Relaxed structures from a DFT study of these cases:
- cleavage on the (100) plane of MgF2 (P42/mnm); rutile-type structure
- the (100) surface of MgF2 (P42/mnm); rutile-type structure, cut between atomic planes 0.49 Å apart, with F outermost on both sides

They can include metastable forms, forms that only their symmetry keeps from distorting, and reference structures, such as a clean host or a free molecule. Many lattices were held, and may come from another functional. Learned potentials proposed many of the starting structures, and made any amorphous part.

A slab (16 F and 8 Mg atoms), relaxed in r2SCAN with the first 6 atoms held:
24
Lattice="3.0353 0 0 0 4.6101 0 0 0 31.4" pbc="T T F"
F 1.518 0.908 13.653
Mg 0 0 14.562
F 1.518 3.702 15.47
F 0 1.397 15.958
Mg 1.518 2.305 16.867
F 0 3.214 17.775
F 1.518 3.686 6.587
Mg 1.518 2.411 7.804
F 0 2.96 8.85
F 1.518 0.785 8.931
Mg 0 4.599 9.967
F 1.518 3.777 10.941
F 0 1.436 11.316
Mg 1.518 2.315 12.266
F 0 3.2 13.187
F 1.518 0.895 18.241
Mg 0 0.009 19.162
F 1.518 3.741 20.112
F 0 1.472 20.487
Mg 1.518 2.294 21.461
F 0 3.09 22.497
F 1.518 0.655 22.578
Mg 0 0.106 23.624
F 0 1.381 24.841

A slab (16 F and 8 Mg atoms), relaxed in r2SCAN with the first 6 atoms held:
24
Lattice="3.0353 0 0 0 4.6101 0 0 0 30.5" pbc="T T F"
F 0 1.397 13.165
Mg 1.518 2.305 14.073
F 0 3.214 14.982
F 1.518 0.908 15.47
Mg 0 0 16.378
F 1.518 3.702 17.287
F 1.518 0.669 6.181
Mg 0 0.062 7.14
F 1.518 3.597 7.981
F 0 1.354 8.592
Mg 1.518 2.305 9.458
F 0 3.237 10.346
F 1.518 0.926 10.873
Mg 0 0.004 11.765
F 1.518 3.698 12.669
F 0 1.393 17.783
Mg 1.518 2.309 18.687
F 0 3.231 19.579
F 1.518 0.932 20.106
Mg 0 0 20.994
F 1.518 3.659 21.86
F 0 1.292 22.471
Mg 1.518 2.367 23.312
F 0 2.974 24.271
